Relaxed crystal structures

Hf2Ir6H (Fm-3m), relaxed in r2SCAN:
{"group": "Fm-3m", "cell": {"a": 7.93}, "sites": [["Hf", "8c", 0.25, 0.25, 0.25], ["Ir", "24e", 0.2527, 0, 0], ["H", "4a", 0, 0, 0]]}

Nb2Ir6B (Fm-3m), relaxed in r2SCAN:
{"group": "Fm-3m", "cell": {"a": 7.983}, "sites": [["Nb", "8c", 0.25, 0.25, 0.25], ["Ir", "24e", 0.2594, 0, 0], ["B", "4a", 0, 0, 0]]}
